Relaxed structures from a DFT study of interstitial O in Al7BN8 (Cm)

They can include metastable forms and reference structures, such as a clean host or a free molecule. Learned potentials proposed many of the starting structures, and made any amorphous part.

A periodic cell (42 Al, 6 B, 48 N and 1 O atoms, charge -1, net moment 1 μB), relaxed in DD-RSH-CAM:
97
Lattice="9.7657 0 0.0055 4.8829 -9.1373 0.0027 -0.0177 0 -10.5579" pbc="T T T"
Al 9.861 -9.136 -10.54
Al 4.97 -6.096 -10.533
Al 9.738 -6.082 -10.547
N 12.861 -6.081 -10.522
N 7.993 -3.047 -10.528
Al 9.887 -3.048 -10.54
Al 9.745 -0.017 -10.543
N 5.47 -1.536 -9.659
Al 7.34 -7.658 -9.648
N 5.456 -7.643 -9.63
N 10.336 -7.59 -9.631
Al 12.221 -7.584 -9.635
N 10.374 -4.585 -9.629
Al 2.52 -4.54 -9.609
N 5.444 -4.549 -9.645
Al 7.325 -4.531 -9.642
Al 7.338 -1.558 -9.639
Al 2.528 -1.548 -9.623
N 10.384 -1.514 -9.621
O 3.401 -2.869 -8.499
Al 4.89 -7.582 -7.851
Al 4.843 -4.552 -7.876
Al 9.81 -4.587 -7.864
Al 4.811 -1.562 -7.905
N 3.008 -0.773 -7.874
Al 9.786 -7.658 -7.848
N 7.868 -7.602 -7.796
N 12.746 -7.593 -7.788
N 7.895 -4.415 -7.798
N 7.911 -1.674 -7.79
Al 9.837 -1.52 -7.849
N 2.946 -5.019 -7.728
N 5.628 -9.078 -6.974
B 12.172 -6.222 -7
N 5.488 -6.065 -6.993
N 10.519 -6.149 -6.996
Al 7.322 -6.013 -6.963
Al 2.482 -3.368 -7.037
N 10.444 -3.056 -7.017
N 5.698 -3.046 -7.021
B 7.305 -3.039 -7.012
Al 7.329 -0.062 -6.969
N 5.497 -0.046 -6.999
B 7.243 -8.953 -6.944
N 7.811 -9.075 -5.37
N 12.703 -6.151 -5.356
N 7.848 -3.046 -5.393
Al 4.832 -6.094 -5.276
Al 9.848 -6.111 -5.252
N 3.112 -3.056 -5.339
Al 5.003 -3.049 -5.281
Al 9.744 -3.048 -5.294
Al 4.836 -0.002 -5.289
Al 4.95 -9.121 -5.236
N 7.969 -6.074 -5.237
N 7.963 -0.017 -5.233
Al 2.47 -4.563 -4.39
N 5.462 -4.59 -4.359
Al 7.343 -4.588 -4.355
N 10.352 -4.551 -4.374
Al 2.46 -1.547 -4.43
N 5.458 -1.505 -4.364
Al 7.34 -1.504 -4.355
N 10.346 -1.547 -4.376
N 10.331 -7.651 -4.34
Al 12.213 -7.67 -4.334
N 5.452 -7.581 -4.335
Al 7.332 -7.555 -4.334
Al 4.925 -7.629 -2.56
Al 9.808 -7.605 -2.563
Al 4.929 -4.556 -2.58
Al 9.812 -4.583 -2.589
N 3.012 -4.464 -2.575
N 3.008 -1.641 -2.596
Al 4.924 -1.54 -2.586
Al 9.816 -1.517 -2.589
N 12.772 -7.756 -2.493
N 7.889 -7.472 -2.5
N 7.894 -4.695 -2.516
N 7.897 -1.399 -2.516
B 2.433 -3.058 -1.76
N 10.547 -3.051 -1.766
N 5.684 -6.092 -1.729
B 7.318 -6.095 -1.707
N 10.403 -6.088 -1.714
Al 12.243 -6.083 -1.69
N 5.521 -3.047 -1.717
Al 7.359 -3.045 -1.689
N 0.638 -0.01 -1.719
Al 2.478 -0.019 -1.72
N 5.688 -0.002 -1.738
B 7.321 0 -1.709
N 2.929 -3.053 -0.306
N 7.845 -6.088 -0.118
N 7.857 -0.005 -0.119
Al 4.815 -3.039 0.003
N 3.121 -0.012 -0.005

A periodic cell (42 Al, 6 B, 48 N and 1 O atoms, charge +4), relaxed in DD-RSH-CAM:
97
Lattice="9.7657 0 0.0055 4.8829 -9.1373 0.0027 -0.0177 0 -10.5579" pbc="T T T"
N 8.01 -3.089 -10.55
Al 9.877 -3.102 -10.534
Al 7.172 -7.645 -10.256
Al 12.318 -7.724 -9.874
N 5.459 -7.679 -9.671
N 10.437 -7.619 -9.669
Al 12.222 -4.672 -9.659
Al 7.338 -4.546 -9.664
Al 2.495 -1.612 -9.74
N 5.497 -1.584 -9.685
Al 7.359 -1.604 -9.698
N 5.451 -4.575 -9.63
N 10.359 -4.638 -9.617
N 10.39 -1.538 -9.606
O 3.212 -1.923 -8.09
N 8.142 -8.362 -7.954
N 12.737 -7.935 -8.035
Al 4.814 -7.643 -7.926
Al 10.808 -7.597 -7.881
N 7.98 -7.284 -7.869
Al 4.901 -4.611 -7.874
Al 9.815 -4.557 -7.868
Al 5.009 -1.62 -7.929
Al 9.779 -1.64 -7.88
N 7.91 -4.401 -7.815
N 7.897 -1.794 -7.812
N 3.001 -4.779 -7.737
N 5.472 -6.172 -7.02
Al 2.494 -3.124 -6.999
N 5.699 -3.117 -7.02
B 7.34 -3.077 -7.033
N 10.438 -3.062 -6.983
Al 7.384 -0.252 -6.975
N 5.505 -0.059 -7.031
N 10.643 -6.01 -6.934
N 0.742 -0.048 -6.905
Al 7.21 -5.72 -6.825
B 12.114 -5.706 -6.737
B 1.927 -0.082 -6.265
N 12.703 -6.061 -5.388
N 7.842 -3.083 -5.407
Al 4.827 -6.118 -5.263
N 3.107 -3.062 -5.283
Al 4.993 -3.084 -5.268
Al 9.734 -3.076 -5.266
N 2.898 -0.036 -5.323
Al 4.899 -0.037 -5.299
N 7.959 -6.116 -5.249
Al 9.837 -6.106 -5.219
N 7.902 -0.036 -5.245
Al 9.694 -0.035 -5.062
N 10.304 -7.667 -4.376
Al 12.176 -7.664 -4.358
N 5.48 -4.633 -4.377
Al 7.311 -1.555 -4.353
N 5.437 -1.533 -4.378
N 5.439 -7.612 -4.342
Al 7.304 -7.528 -4.258
Al 7.355 -4.588 -4.318
N 10.345 -4.565 -4.345
Al 2.455 -4.525 -4.319
Al 2.448 -1.685 -4.275
N 10.35 -1.58 -4.335
N 12.782 -7.778 -2.552
Al 9.833 -7.648 -2.568
Al 4.94 -4.59 -2.589
Al 9.826 -4.619 -2.561
Al 4.957 -1.586 -2.582
N 7.901 -1.45 -2.555
Al 4.921 -7.655 -2.546
N 7.906 -7.531 -2.487
N 7.904 -4.739 -2.523
N 3.024 -4.478 -2.527
N 3.044 -1.74 -2.519
Al 9.813 -1.573 -2.549
B 7.333 -6.047 -1.762
Al 2.514 -0.121 -1.777
B 7.333 -0.092 -1.77
N 5.699 -0.049 -1.761
N 5.712 -6.12 -1.732
N 10.415 -6.133 -1.723
Al 12.245 -6.128 -1.734
B 2.449 -3.139 -1.71
N 5.544 -3.095 -1.733
Al 7.372 -3.082 -1.704
N 10.584 -3.094 -1.722
N 0.679 -0.041 -1.726
N 7.887 -0.118 -0.252
N 7.882 -6.056 -0.175
N 2.97 -3.136 -0.172
Al 4.965 -6.081 -0.001
Al 9.789 -6.13 -0.001
N 12.896 -6.133 -0.008
Al 4.872 -3.086 -0.032
N 3.141 -0.066 -0.008
Al 9.752 -0.093 -0.027
Al 5.04 -0.029 0.004

A periodic cell (42 Al, 6 B, 48 N and 1 O atoms, charge +2), relaxed in DD-RSH-CAM:
97
Lattice="9.7657 0 0.0055 4.8829 -9.1373 0.0027 -0.0177 0 -10.5579" pbc="T T T"
Al 9.924 -9.112 -10.55
Al 5.035 -6.054 -10.531
Al 2.477 -1.513 -9.891
Al 7.466 -1.429 -9.858
Al 7.42 -7.575 -9.703
N 10.426 -7.56 -9.682
Al 12.291 -7.541 -9.687
Al 2.49 -4.584 -9.675
Al 7.378 -4.477 -9.661
N 5.578 -1.529 -9.692
N 10.379 -1.464 -9.661
N 5.541 -7.61 -9.6
N 10.366 -4.563 -9.629
N 5.506 -4.503 -9.625
O 8.157 -7.145 -8.092
N 2.97 -1.769 -8.069
N 7.851 -1.217 -8.031
Al 4.944 -7.545 -7.851
Al 9.926 -7.515 -7.924
Al 4.945 -4.58 -7.873
Al 9.84 -4.511 -7.857
Al 5.861 -1.531 -7.891
Al 9.722 -1.464 -7.907
N 12.812 -7.344 -7.806
N 3.042 -4.702 -7.81
N 2.769 -0.585 -7.772
N 7.917 -4.349 -7.732
N 10.399 -9.072 -7.024
Al 12.286 -8.897 -6.967
N 5.58 -6.072 -6.993
Al 7.402 -5.998 -6.987
N 10.615 -6.024 -7.014
B 12.246 -6.033 -7.021
N 10.379 -2.959 -7.015
N 5.615 -9.09 -6.869
Al 2.438 -3.2 -6.938
N 5.781 -3.125 -6.941
B 7.261 -3.414 -6.748
B 2.16 -0.108 -6.529
N 12.754 -6.057 -5.407
N 7.853 -3.082 -5.393
N 7.795 -9.104 -5.293
Al 9.755 -9.112 -5.298
Al 4.879 -6.066 -5.273
N 8.014 -6.091 -5.273
Al 9.902 -6.064 -5.264
N 3.104 -3.012 -5.262
Al 9.758 -3.025 -5.274
N 12.836 -9.102 -5.24
Al 4.975 -3.027 -5.224
Al 4.901 -9.099 -5.128
N 10.351 -7.616 -4.373
Al 12.23 -7.595 -4.355
N 5.494 -4.573 -4.354
Al 2.493 -4.53 -4.359
N 10.381 -4.516 -4.372
N 5.467 -1.472 -4.382
Al 7.338 -1.47 -4.369
N 5.479 -7.548 -4.331
Al 7.345 -7.513 -4.298
Al 7.37 -4.624 -4.319
Al 2.452 -1.582 -4.285
N 10.345 -1.532 -4.339
Al 4.954 -7.579 -2.556
Al 9.851 -7.563 -2.581
Al 9.854 -4.553 -2.587
Al 4.962 -4.531 -2.572
Al 4.976 -1.5 -2.581
Al 9.834 -1.489 -2.554
N 7.926 -1.375 -2.553
N 12.805 -7.695 -2.547
N 7.935 -7.429 -2.508
N 7.936 -4.675 -2.527
N 3.047 -4.415 -2.546
N 3.056 -1.624 -2.514
N 10.612 -9.096 -1.757
B 12.244 -9.053 -1.758
N 5.577 -9.1 -1.734
Al 7.413 -9.085 -1.731
N 5.726 -6.055 -1.726
N 10.449 -6.054 -1.727
Al 12.283 -6.056 -1.709
B 7.36 -6.045 -1.712
B 2.481 -3.061 -1.744
N 5.564 -3.018 -1.733
Al 7.397 -3.025 -1.733
N 10.611 -3.025 -1.747
N 12.809 -9.035 -0.242
N 7.88 -6.03 -0.16
N 3.006 -3.068 -0.212
Al 4.932 -9.079 -0.023
N 8.064 -9.094 -0.002
Al 9.782 -6.057 -0.021
N 12.945 -6.051 0.008
Al 4.915 -3.018 -0.017
N 8.056 -3.014 -0.01
Al 9.918 -3.029 0

A periodic cell (42 Al, 6 B and 48 N atoms), relaxed in DD-RSH-CAM:
96
Lattice="9.7657 0 0.0055 4.8829 -9.1373 0.0027 -0.0177 0 -10.5579" pbc="T T T"
Al 9.749 -6.099 -10.55
N 8.022 -9.135 -10.535
Al 5.002 -6.099 -10.534
N 12.89 -6.083 -10.534
N 8.012 -3.039 -10.526
Al 9.896 -3.039 -10.533
Al 5.014 -0.002 -10.539
Al 2.475 -4.598 -9.651
Al 2.523 -1.498 -9.653
Al 7.395 -1.493 -9.687
N 10.431 -1.5 -9.672
Al 7.365 -7.659 -9.641
N 5.478 -7.648 -9.634
N 10.382 -7.595 -9.633
Al 12.264 -7.58 -9.647
N 10.349 -4.596 -9.624
N 5.486 -4.55 -9.627
Al 7.361 -4.523 -9.634
N 5.502 -1.553 -9.642
N 8.045 -1.289 -8.007
Al 4.938 -7.618 -7.856
Al 9.848 -7.632 -7.855
Al 4.917 -4.617 -7.863
Al 5.009 -1.525 -7.851
Al 9.848 -1.47 -7.907
N 7.934 -7.752 -7.8
N 12.783 -7.394 -7.782
N 3.017 -4.671 -7.804
Al 9.837 -4.544 -7.841
N 3.068 -1.402 -7.791
N 7.884 -4.466 -7.734
N 5.754 -9.125 -7.008
Al 12.285 -9.069 -7.013
Al 7.367 -6.162 -6.956
N 5.534 -6.11 -6.989
N 10.573 -6.082 -7.009
B 12.215 -6.084 -7.01
N 5.724 -3.121 -6.975
Al 2.481 -3.03 -6.988
N 10.401 -3.012 -7.013
B 2.466 -0.005 -6.997
N 5.557 0.001 -6.987
B 7.223 -3.401 -6.811
N 12.737 -6.09 -5.394
N 7.835 -3.125 -5.412
N 2.99 -0.015 -5.388
Al 4.867 -6.112 -5.273
Al 9.894 -6.102 -5.252
N 3.116 -3.054 -5.258
Al 9.758 -3.058 -5.298
Al 0.133 -0.013 -5.275
Al 4.885 -0.009 -5.28
N 8.018 -0.009 -5.27
N 8.011 -6.125 -5.24
Al 4.982 -3.071 -5.225
Al 12.262 -7.655 -4.372
N 5.496 -7.607 -4.357
N 10.379 -7.647 -4.355
Al 2.482 -4.545 -4.368
N 10.365 -4.547 -4.359
Al 2.487 -1.565 -4.364
N 10.367 -1.565 -4.367
N 5.494 -1.517 -4.367
Al 7.37 -1.503 -4.391
Al 7.375 -7.611 -4.349
Al 7.367 -4.663 -4.317
N 5.489 -4.618 -4.342
Al 4.96 -7.638 -2.58
Al 9.845 -7.606 -2.575
Al 4.955 -4.566 -2.564
Al 9.848 -4.587 -2.572
Al 4.97 -1.541 -2.58
Al 9.84 -1.522 -2.585
N 7.929 -1.427 -2.553
N 12.804 -7.739 -2.534
N 7.926 -7.493 -2.507
N 7.926 -4.718 -2.498
N 3.039 -4.445 -2.525
N 3.044 -1.662 -2.521
B 12.229 -9.104 -1.724
N 5.713 -6.102 -1.73
B 7.342 -6.103 -1.705
N 10.432 -6.097 -1.708
Al 12.27 -6.095 -1.7
B 2.462 -3.05 -1.727
N 5.554 -3.053 -1.713
N 10.601 -3.053 -1.737
Al 7.394 -3.05 -1.698
N 0.67 -0.01 -1.729
Al 2.507 -0.011 -1.697
N 5.712 0 -1.744
N 12.752 -9.109 -0.202
N 7.866 -6.094 -0.101
N 3.001 -3.057 -0.131
Al 4.895 -3.05 0.003
Al 0.007 -0.013 -0.011

A periodic cell (42 Al, 6 B, 48 N and 1 O atoms, charge +2), relaxed in HSE06:
97
Lattice="9.7657 0 0.0055 4.8829 -9.1373 0.0027 -0.0177 0 -10.5579" pbc="T T T"
Al 5.037 -6.056 -10.532
Al 2.481 -1.516 -9.897
Al 7.465 -1.434 -9.859
Al 7.416 -7.58 -9.708
N 10.428 -7.562 -9.683
Al 12.295 -7.545 -9.685
Al 2.49 -4.586 -9.674
Al 7.381 -4.482 -9.657
N 5.572 -1.532 -9.694
N 10.382 -1.466 -9.659
N 5.539 -7.613 -9.6
N 10.367 -4.567 -9.628
N 5.507 -4.505 -9.625
O 8.153 -7.144 -8.09
N 2.985 -1.773 -8.076
N 7.849 -1.223 -8.026
Al 4.945 -7.547 -7.85
Al 9.93 -7.517 -7.923
Al 4.94 -4.578 -7.875
Al 9.839 -4.512 -7.857
Al 5.856 -1.532 -7.891
Al 9.723 -1.463 -7.906
N 12.811 -7.344 -7.804
N 3.04 -4.706 -7.811
N 2.786 -0.585 -7.769
N 7.916 -4.339 -7.733
N 10.392 -9.074 -7.022
Al 12.283 -8.897 -6.963
N 5.575 -6.07 -6.991
Al 7.396 -5.988 -6.98
N 10.616 -6.023 -7.012
B 12.246 -6.035 -7.021
N 10.38 -2.957 -7.015
N 5.622 -9.09 -6.874
Al 2.44 -3.199 -6.94
N 5.776 -3.124 -6.94
B 7.258 -3.406 -6.749
B 2.168 -0.104 -6.533
N 12.75 -6.057 -5.41
N 7.851 -3.075 -5.392
N 7.796 -9.098 -5.289
Al 9.751 -9.111 -5.294
Al 4.874 -6.064 -5.271
N 8.014 -6.085 -5.27
Al 9.901 -6.062 -5.264
N 3.103 -3.01 -5.262
Al 9.758 -3.021 -5.273
N 12.836 -9.102 -5.239
Al 4.971 -3.025 -5.224
Al 4.904 -9.098 -5.13
N 10.351 -7.615 -4.373
Al 12.23 -7.593 -4.353
N 5.494 -4.571 -4.355
Al 2.493 -4.53 -4.36
N 10.38 -4.514 -4.373
N 5.466 -1.47 -4.38
Al 7.338 -1.47 -4.365
N 5.479 -7.545 -4.332
Al 7.346 -7.509 -4.296
Al 7.371 -4.618 -4.318
Al 2.453 -1.577 -4.286
N 10.346 -1.53 -4.339
Al 4.953 -7.578 -2.556
Al 9.851 -7.563 -2.58
Al 9.854 -4.551 -2.586
Al 4.961 -4.532 -2.572
Al 4.974 -1.5 -2.579
Al 9.833 -1.49 -2.553
N 12.804 -7.7 -2.545
N 7.936 -7.426 -2.507
N 7.936 -4.677 -2.524
N 3.047 -4.414 -2.547
N 3.056 -1.628 -2.512
N 7.925 -1.371 -2.549
N 10.613 -9.097 -1.759
B 12.244 -9.055 -1.762
N 5.577 -9.101 -1.734
Al 7.415 -9.085 -1.737
N 5.727 -6.055 -1.727
N 10.45 -6.054 -1.726
Al 12.285 -6.057 -1.711
B 7.361 -6.043 -1.713
B 2.48 -3.063 -1.749
N 5.564 -3.018 -1.732
Al 7.399 -3.025 -1.733
N 10.613 -3.025 -1.748
N 12.807 -9.038 -0.244
N 7.876 -6.032 -0.163
N 3.004 -3.075 -0.218
Al 4.93 -9.082 -0.022
N 8.065 -9.095 -0.007
Al 9.942 -9.112 0.005
Al 9.78 -6.06 -0.019
N 12.947 -6.053 0.007
Al 4.911 -3.022 -0.017
N 8.058 -3.019 -0.008
Al 9.921 -3.032 0

A periodic cell (42 Al, 6 B, 48 N and 1 O atoms, charge +2), relaxed in DD-RSH-CAM:
97
Lattice="9.7657 0 0.0055 4.8829 -9.1373 0.0027 -0.0177 0 -10.5579" pbc="T T T"
Al 5.038 -6.058 -10.535
N 12.93 -6.068 -10.547
Al 2.473 -1.517 -9.898
Al 7.442 -1.494 -9.789
Al 7.422 -7.558 -9.709
N 10.42 -7.558 -9.684
Al 12.287 -7.552 -9.68
Al 2.498 -4.598 -9.674
Al 7.386 -4.484 -9.67
N 5.557 -1.523 -9.702
N 5.549 -7.609 -9.598
N 10.383 -4.568 -9.638
N 5.507 -4.506 -9.635
N 10.366 -1.472 -9.635
O 8.151 -7.111 -8.101
N 2.973 -1.786 -8.072
Al 9.914 -7.502 -7.927
Al 4.96 -4.571 -7.873
Al 9.84 -4.517 -7.872
Al 5.629 -1.526 -7.901
Al 9.762 -1.514 -7.868
Al 4.958 -7.551 -7.846
N 12.818 -7.443 -7.809
N 3.051 -4.743 -7.812
N 7.932 -4.303 -7.791
N 7.794 -1.534 -7.834
N 2.794 -0.612 -7.738
N 10.372 -9.066 -7.027
N 5.585 -6.069 -6.998
B 12.242 -6.058 -7.006
N 10.624 -6.031 -7.016
Al 7.407 -5.917 -7.004
N 5.729 -3.081 -6.98
N 10.408 -2.992 -6.997
N 5.616 -9.111 -6.867
Al 12.262 -8.99 -6.943
Al 2.458 -3.235 -6.935
B 7.357 -3.093 -6.948
B 2.162 -0.122 -6.515
N 12.757 -6.061 -5.41
N 7.869 -3.007 -5.413
N 7.793 -9.087 -5.283
Al 9.748 -9.101 -5.285
Al 4.886 -6.055 -5.279
N 8.018 -6.061 -5.29
Al 9.902 -6.053 -5.268
N 3.114 -3.007 -5.261
Al 9.759 -3.011 -5.261
N 12.838 -9.094 -5.227
Al 4.994 -3.018 -5.25
Al 4.905 -9.093 -5.119
N 10.355 -7.605 -4.374
N 5.502 -4.559 -4.368
Al 7.381 -4.566 -4.373
Al 2.5 -4.525 -4.359
N 10.389 -4.51 -4.372
N 5.469 -1.462 -4.382
Al 7.347 -1.463 -4.36
Al 12.234 -7.592 -4.347
N 5.477 -7.537 -4.33
Al 7.345 -7.482 -4.309
Al 2.461 -1.577 -4.281
N 10.358 -1.519 -4.327
Al 4.958 -7.578 -2.552
Al 9.853 -7.56 -2.584
N 7.935 -4.66 -2.551
Al 4.974 -4.529 -2.587
Al 9.851 -4.549 -2.592
Al 4.972 -1.5 -2.585
N 12.808 -7.711 -2.527
N 7.938 -7.427 -2.519
N 3.053 -4.418 -2.545
N 3.056 -1.621 -2.507
Al 9.839 -1.483 -2.546
N 7.924 -1.354 -2.532
N 10.614 -9.099 -1.758
B 12.241 -9.088 -1.757
N 5.575 -9.098 -1.716
Al 7.412 -9.077 -1.732
N 5.727 -6.05 -1.731
N 10.453 -6.051 -1.734
Al 12.287 -6.061 -1.707
B 7.363 -6.034 -1.723
B 2.48 -3.065 -1.744
N 5.565 -3.015 -1.738
Al 7.398 -3.021 -1.737
N 10.612 -3.023 -1.743
N 12.805 -9.078 -0.162
N 7.884 -6.026 -0.182
N 3.004 -3.073 -0.21
Al 4.927 -9.083 -0.005
N 8.058 -9.091 0.005
Al 9.941 -9.103 -0.004
Al 9.786 -6.054 -0.029
Al 4.91 -3.029 -0.028
N 8.057 -3.021 -0.017
Al 9.916 -3.037 0.001
